Relaxed structures from a DFT study of CCHCO adsorbed on Ir(111) precovered with 4.8 CH3C per nm²

They can include metastable forms and reference structures, such as a clean host or a free molecule. Learned potentials proposed many of the starting structures, and made any amorphous part.

A slab (C13H16Ir96O), relaxed in rev-vdW-DF2 with the first 64 atoms held:
126
Lattice="10.9144 0 0 -5.4572 9.4522 0 0 0 27.5" pbc="T T F"
Ir 1.364 0.788 6
Ir 4.093 0.788 6
Ir 6.822 0.788 6
Ir 9.55 0.788 6
Ir 0 3.151 6
Ir 2.729 3.151 6
Ir 5.457 3.151 6
Ir 8.186 3.151 6
Ir -1.364 5.514 6
Ir 1.364 5.514 6
Ir 4.093 5.514 6
Ir 6.822 5.514 6
Ir -2.729 7.877 6
Ir 0 7.877 6
Ir 2.729 7.877 6
Ir 5.457 7.877 6
Ir 0 0 8.228
Ir 2.729 0 8.228
Ir 5.457 0 8.228
Ir 8.186 0 8.228
Ir -1.364 2.363 8.228
Ir 1.364 2.363 8.228
Ir 4.093 2.363 8.228
Ir 6.822 2.363 8.228
Ir -2.729 4.726 8.228
Ir 0 4.726 8.228
Ir 2.729 4.726 8.228
Ir 5.457 4.726 8.228
Ir -4.093 7.089 8.228
Ir -1.364 7.089 8.228
Ir 1.364 7.089 8.228
Ir 4.093 7.089 8.228
Ir 0 1.575 10.456
Ir 2.729 1.575 10.456
Ir 5.457 1.575 10.456
Ir 8.186 1.575 10.456
Ir -1.364 3.938 10.456
Ir 1.364 3.938 10.456
Ir 4.093 3.938 10.456
Ir 6.822 3.938 10.456
Ir -2.729 6.301 10.456
Ir 0 6.301 10.456
Ir 2.729 6.301 10.456
Ir 5.457 6.301 10.456
Ir -4.093 8.665 10.456
Ir -1.364 8.665 10.456
Ir 1.364 8.665 10.456
Ir 4.093 8.665 10.456
Ir 1.364 0.788 12.684
Ir 4.093 0.788 12.684
Ir 6.822 0.788 12.684
Ir 9.55 0.788 12.684
Ir 0 3.151 12.684
Ir 2.729 3.151 12.684
Ir 5.457 3.151 12.684
Ir 8.186 3.151 12.684
Ir -1.364 5.514 12.684
Ir 1.364 5.514 12.684
Ir 4.093 5.514 12.684
Ir 6.822 5.514 12.684
Ir -2.729 7.877 12.684
Ir 0 7.877 12.684
Ir 2.729 7.877 12.684
Ir 5.457 7.877 12.684
Ir 2.734 0.003 14.912
Ir 1.373 2.365 14.879
Ir 4.098 2.37 14.887
Ir 6.81 2.361 14.878
Ir 9.547 2.36 14.915
Ir 0.007 4.718 14.873
Ir 2.736 4.727 14.919
Ir 5.458 4.726 14.924
Ir 8.186 4.707 14.861
Ir -4.085 7.082 14.86
Ir -1.361 7.107 14.924
Ir 1.36 7.094 14.876
Ir 4.1 7.082 14.926
Ir -5.453 9.449 14.912
Ir 0.003 9.44 14.9
Ir 2.731 9.446 14.906
Ir 5.429 1.551 17.145
Ir 1.331 3.909 17.147
Ir -1.354 4.009 17.059
Ir -2.679 6.231 17.102
Ir 1.337 8.625 17.138
Ir -4.089 8.677 17.099
Ir 4.091 8.742 17.147
Ir 2.764 1.601 17.155
Ir 6.867 3.888 17.157
Ir 4.103 3.982 17.173
Ir 0.002 6.259 17.169
Ir -1.388 8.699 17.246
Ir -0.017 1.579 17.272
Ir 8.188 1.554 17.268
Ir 2.755 6.298 17.259
Ir 5.463 6.305 17.288
C -3.922 7.058 18.399
C 1.433 2.392 18.467
C 6.738 2.357 18.466
C 4.106 5.468 18.547
C 1.306 7.102 18.466
C 9.546 0.742 18.557
C -3.575 8.19 19.19
C -2.13 8.636 19.179
C 6.582 2.365 19.946
C 1.204 7.15 19.949
C 9.517 0.649 20.04
C 1.556 2.453 19.95
C 4.169 5.454 20.034
H -4.2 8.545 20.018
H 2.508 2.931 20.23
H 5.633 2.851 20.221
O -1.553 9.027 20.174
H 6.546 1.335 20.336
H 0.335 7.753 20.255
H 8.598 0.143 20.376
H 10.379 0.078 20.42
H 1.554 1.444 20.394
H 7.411 2.91 20.429
H 0.725 3.034 20.387
H 5.09 4.953 20.373
H 1.092 6.133 20.362
H 4.185 6.485 20.426
H 2.111 7.601 20.384
H 9.543 1.651 20.499
H 3.301 4.934 20.471

A slab (C13H16Ir96O), relaxed in rev-vdW-DF2 with the first 64 atoms held:
126
Lattice="10.9144 0 0 -5.4572 9.4522 0 0 0 27.5" pbc="T T F"
Ir 1.364 0.788 6
Ir 4.093 0.788 6
Ir 6.822 0.788 6
Ir 9.55 0.788 6
Ir 0 3.151 6
Ir 2.729 3.151 6
Ir 5.457 3.151 6
Ir 8.186 3.151 6
Ir -1.364 5.514 6
Ir 1.364 5.514 6
Ir 4.093 5.514 6
Ir 6.822 5.514 6
Ir -2.729 7.877 6
Ir 0 7.877 6
Ir 2.729 7.877 6
Ir 5.457 7.877 6
Ir 0 0 8.228
Ir 2.729 0 8.228
Ir 5.457 0 8.228
Ir 8.186 0 8.228
Ir -1.364 2.363 8.228
Ir 1.364 2.363 8.228
Ir 4.093 2.363 8.228
Ir 6.822 2.363 8.228
Ir -2.729 4.726 8.228
Ir 0 4.726 8.228
Ir 2.729 4.726 8.228
Ir 5.457 4.726 8.228
Ir -4.093 7.089 8.228
Ir -1.364 7.089 8.228
Ir 1.364 7.089 8.228
Ir 4.093 7.089 8.228
Ir 0 1.575 10.456
Ir 2.729 1.575 10.456
Ir 5.457 1.575 10.456
Ir 8.186 1.575 10.456
Ir -1.364 3.938 10.456
Ir 1.364 3.938 10.456
Ir 4.093 3.938 10.456
Ir 6.822 3.938 10.456
Ir -2.729 6.301 10.456
Ir 0 6.301 10.456
Ir 2.729 6.301 10.456
Ir 5.457 6.301 10.456
Ir -4.093 8.665 10.456
Ir -1.364 8.665 10.456
Ir 1.364 8.665 10.456
Ir 4.093 8.665 10.456
Ir 1.364 0.788 12.684
Ir 4.093 0.788 12.684
Ir 6.822 0.788 12.684
Ir 9.55 0.788 12.684
Ir 0 3.151 12.684
Ir 2.729 3.151 12.684
Ir 5.457 3.151 12.684
Ir 8.186 3.151 12.684
Ir -1.364 5.514 12.684
Ir 1.364 5.514 12.684
Ir 4.093 5.514 12.684
Ir 6.822 5.514 12.684
Ir -2.729 7.877 12.684
Ir 0 7.877 12.684
Ir 2.729 7.877 12.684
Ir 5.457 7.877 12.684
Ir -1.366 2.367 14.876
Ir 1.369 2.37 14.88
Ir 4.098 2.374 14.878
Ir 6.818 2.364 14.879
Ir 0.003 4.722 14.906
Ir 2.737 4.728 14.91
Ir 5.457 4.726 14.919
Ir 8.19 4.713 14.893
Ir -4.091 7.084 14.855
Ir -1.359 7.092 14.937
Ir 1.358 7.095 14.873
Ir 4.099 7.079 14.94
Ir -5.443 9.446 14.9
Ir 0 9.437 14.899
Ir 2.723 9.443 14.889
Ir -2.72 9.451 14.91
Ir 5.42 1.539 17.143
Ir 2.771 1.592 17.149
Ir 1.373 3.907 17.141
Ir 1.363 8.621 17.122
Ir -4.115 8.685 17.095
Ir 4.091 8.747 17.07
Ir 8.218 1.537 17.156
Ir -0.041 1.56 17.165
Ir 6.832 3.878 17.156
Ir -1.344 3.958 17.165
Ir 4.106 3.983 17.168
Ir -2.676 6.244 17.164
Ir 0.014 6.278 17.275
Ir 2.751 6.295 17.281
Ir 5.469 6.302 17.313
Ir -1.398 8.725 17.258
C 1.364 2.348 18.406
C 6.816 2.297 18.405
C -3.954 7.101 18.431
C -1.362 5.442 18.528
C 1.374 7.165 18.52
C 4.105 5.45 18.556
C -3.607 8.244 19.203
C -2.155 8.68 19.186
C 6.79 2.219 19.894
C 1.383 2.361 19.898
C -1.474 5.38 20.009
C 4.161 5.374 20.041
C 1.371 7.345 19.994
H -4.248 8.631 20.004
H 6.747 1.166 20.219
O -1.567 9.055 20.183
H 1.393 1.338 20.305
H 5.898 2.729 20.293
H 7.693 2.683 20.324
H 0.491 2.877 20.288
H 2.287 2.874 20.265
H -2.409 4.872 20.297
H 0.492 7.933 20.305
H 2.279 7.888 20.31
H -0.627 4.82 20.439
H 5.066 4.832 20.36
H 3.28 4.851 20.447
H -1.478 6.388 20.454
H 1.35 6.372 20.514
H 4.197 6.385 20.481

A slab (C13H16Ir96O), relaxed in rev-vdW-DF2 with the first 64 atoms held:
126
Lattice="10.9144 0 0 -5.4572 9.4522 0 0 0 27.5" pbc="T T F"
Ir 1.364 0.788 6
Ir 4.093 0.788 6
Ir 6.822 0.788 6
Ir 9.55 0.788 6
Ir 0 3.151 6
Ir 2.729 3.151 6
Ir 5.457 3.151 6
Ir 8.186 3.151 6
Ir -1.364 5.514 6
Ir 1.364 5.514 6
Ir 4.093 5.514 6
Ir 6.822 5.514 6
Ir -2.729 7.877 6
Ir 0 7.877 6
Ir 2.729 7.877 6
Ir 5.457 7.877 6
Ir 0 0 8.228
Ir 2.729 0 8.228
Ir 5.457 0 8.228
Ir 8.186 0 8.228
Ir -1.364 2.363 8.228
Ir 1.364 2.363 8.228
Ir 4.093 2.363 8.228
Ir 6.822 2.363 8.228
Ir -2.729 4.726 8.228
Ir 0 4.726 8.228
Ir 2.729 4.726 8.228
Ir 5.457 4.726 8.228
Ir -4.093 7.089 8.228
Ir -1.364 7.089 8.228
Ir 1.364 7.089 8.228
Ir 4.093 7.089 8.228
Ir 0 1.575 10.456
Ir 2.729 1.575 10.456
Ir 5.457 1.575 10.456
Ir 8.186 1.575 10.456
Ir -1.364 3.938 10.456
Ir 1.364 3.938 10.456
Ir 4.093 3.938 10.456
Ir 6.822 3.938 10.456
Ir -2.729 6.301 10.456
Ir 0 6.301 10.456
Ir 2.729 6.301 10.456
Ir 5.457 6.301 10.456
Ir -4.093 8.665 10.456
Ir -1.364 8.665 10.456
Ir 1.364 8.665 10.456
Ir 4.093 8.665 10.456
Ir 1.364 0.788 12.684
Ir 4.093 0.788 12.684
Ir 6.822 0.788 12.684
Ir 9.55 0.788 12.684
Ir 0 3.151 12.684
Ir 2.729 3.151 12.684
Ir 5.457 3.151 12.684
Ir 8.186 3.151 12.684
Ir -1.364 5.514 12.684
Ir 1.364 5.514 12.684
Ir 4.093 5.514 12.684
Ir 6.822 5.514 12.684
Ir -2.729 7.877 12.684
Ir 0 7.877 12.684
Ir 2.729 7.877 12.684
Ir 5.457 7.877 12.684
Ir 0.012 0.001 14.873
Ir 2.722 0.007 14.873
Ir 8.197 -0.001 14.873
Ir 4.095 2.349 14.893
Ir -1.357 2.378 14.908
Ir 1.368 2.366 14.933
Ir 6.829 2.365 14.897
Ir -2.732 4.737 14.874
Ir 0.009 4.713 14.93
Ir 2.724 4.724 14.86
Ir 5.457 4.724 14.929
Ir -1.368 7.081 14.917
Ir 1.362 7.079 14.912
Ir 4.105 7.076 14.912
Ir 6.829 7.07 14.897
Ir -0.01 9.438 14.885
Ir 8.183 1.489 17.07
Ir -2.763 6.239 17.12
Ir 2.733 6.351 17.107
Ir -4.126 8.638 17.137
Ir 4.112 8.717 17.061
Ir 2.734 1.512 17.152
Ir -0.039 1.603 17.178
Ir 5.513 1.613 17.16
Ir 4.141 3.884 17.161
Ir -0.01 6.376 17.163
Ir 1.346 8.703 17.168
Ir -1.337 3.944 17.274
Ir 1.377 3.944 17.305
Ir 6.838 3.908 17.281
Ir 5.424 6.377 17.255
Ir -1.361 8.65 17.251
C 2.87 4.758 18.428
C 0.012 3.088 18.549
C 5.453 3.089 18.529
C -2.723 4.789 18.525
C 0.058 7.892 18.507
C -2.814 9.428 18.456
C 3.242 5.891 19.206
C 4.696 6.31 19.185
C -2.975 9.382 19.936
C 0.058 3.001 20.034
C 5.341 2.993 20.008
C -2.73 4.944 20.002
H 2.627 6.283 20.024
C 0.123 7.918 19.994
H 1.531 0.398 20.232
O 5.3 6.661 20.181
H 4.394 2.5 20.282
H -1.814 5.46 20.335
H 7.315 5.543 20.318
H -3.005 8.336 20.285
H 3.311 0.451 20.445
H -0.791 2.416 20.424
H 6.175 2.399 20.419
H 0.994 2.516 20.354
H -0.749 7.41 20.438
H 1.035 7.421 20.36
H 0.14 8.958 20.36
H 0.032 4.008 20.482
H 5.357 3.989 20.48
H 8.145 3.963 20.506

A slab (C13H16Ir96O), relaxed in rev-vdW-DF2 with the first 64 atoms held:
126
Lattice="10.9144 0 0 -5.4572 9.4522 0 0 0 27.5" pbc="T T F"
Ir 1.364 0.788 6
Ir 4.093 0.788 6
Ir 6.822 0.788 6
Ir 9.55 0.788 6
Ir 0 3.151 6
Ir 2.729 3.151 6
Ir 5.457 3.151 6
Ir 8.186 3.151 6
Ir -1.364 5.514 6
Ir 1.364 5.514 6
Ir 4.093 5.514 6
Ir 6.822 5.514 6
Ir -2.729 7.877 6
Ir 0 7.877 6
Ir 2.729 7.877 6
Ir 5.457 7.877 6
Ir 0 0 8.228
Ir 2.729 0 8.228
Ir 5.457 0 8.228
Ir 8.186 0 8.228
Ir -1.364 2.363 8.228
Ir 1.364 2.363 8.228
Ir 4.093 2.363 8.228
Ir 6.822 2.363 8.228
Ir -2.729 4.726 8.228
Ir 0 4.726 8.228
Ir 2.729 4.726 8.228
Ir 5.457 4.726 8.228
Ir -4.093 7.089 8.228
Ir -1.364 7.089 8.228
Ir 1.364 7.089 8.228
Ir 4.093 7.089 8.228
Ir 0 1.575 10.456
Ir 2.729 1.575 10.456
Ir 5.457 1.575 10.456
Ir 8.186 1.575 10.456
Ir -1.364 3.938 10.456
Ir 1.364 3.938 10.456
Ir 4.093 3.938 10.456
Ir 6.822 3.938 10.456
Ir -2.729 6.301 10.456
Ir 0 6.301 10.456
Ir 2.729 6.301 10.456
Ir 5.457 6.301 10.456
Ir -4.093 8.665 10.456
Ir -1.364 8.665 10.456
Ir 1.364 8.665 10.456
Ir 4.093 8.665 10.456
Ir 1.364 0.788 12.684
Ir 4.093 0.788 12.684
Ir 6.822 0.788 12.684
Ir 9.55 0.788 12.684
Ir 0 3.151 12.684
Ir 2.729 3.151 12.684
Ir 5.457 3.151 12.684
Ir 8.186 3.151 12.684
Ir -1.364 5.514 12.684
Ir 1.364 5.514 12.684
Ir 4.093 5.514 12.684
Ir 6.822 5.514 12.684
Ir -2.729 7.877 12.684
Ir 0 7.877 12.684
Ir 2.729 7.877 12.684
Ir 5.457 7.877 12.684
Ir 0.008 0.008 14.877
Ir 8.186 0 14.867
Ir 4.084 2.345 14.877
Ir -1.358 2.371 14.917
Ir 1.363 2.372 14.886
Ir 6.827 2.364 14.901
Ir -2.719 4.723 14.913
Ir 0.021 4.723 14.924
Ir 2.733 4.714 14.873
Ir 5.451 4.747 14.885
Ir -4.096 7.097 14.881
Ir -1.356 7.074 14.882
Ir 1.37 7.087 14.919
Ir 4.091 7.09 14.925
Ir -2.725 9.443 14.918
Ir 0.005 9.451 14.905
Ir 0.055 1.558 17.137
Ir 4.189 3.897 17.087
Ir -0.008 6.3 17.145
Ir 2.711 6.328 17.111
Ir -4.165 8.618 17.058
Ir 1.412 8.675 17.147
Ir 5.394 1.552 17.15
Ir -1.385 3.912 17.183
Ir 6.826 3.908 17.168
Ir -2.761 6.319 17.171
Ir 5.488 6.283 17.246
Ir 4.128 8.698 17.151
Ir 2.736 1.515 17.284
Ir 8.184 1.59 17.252
Ir 1.36 3.942 17.315
Ir -1.348 8.661 17.26
C 2.933 4.714 18.372
C 1.3 2.282 18.521
C 8.171 3.205 18.508
C -1.375 7.006 18.463
C 2.758 9.401 18.467
C 4.151 0.789 18.555
C 3.29 5.818 19.194
C 4.749 6.227 19.185
C -1.361 6.882 19.947
C 4.276 0.859 20.034
C 1.182 2.257 20.004
C 8.065 3.313 19.989
H 2.665 6.157 20.029
C 2.813 9.329 19.953
H -1.249 5.825 20.236
O 5.346 6.588 20.176
H 9.199 0.339 20.327
H 0.274 2.796 20.319
H 7.949 4.367 20.287
H 2.794 8.286 20.3
H 5.199 0.356 20.365
H 7.414 0.408 20.402
H 1.118 1.218 20.37
H 4.322 1.911 20.364
H 7.178 2.767 20.351
H -2.3 7.265 20.382
H -0.513 7.442 20.375
H 3.424 0.37 20.532
H 2.048 2.749 20.478
H 8.956 2.897 20.49
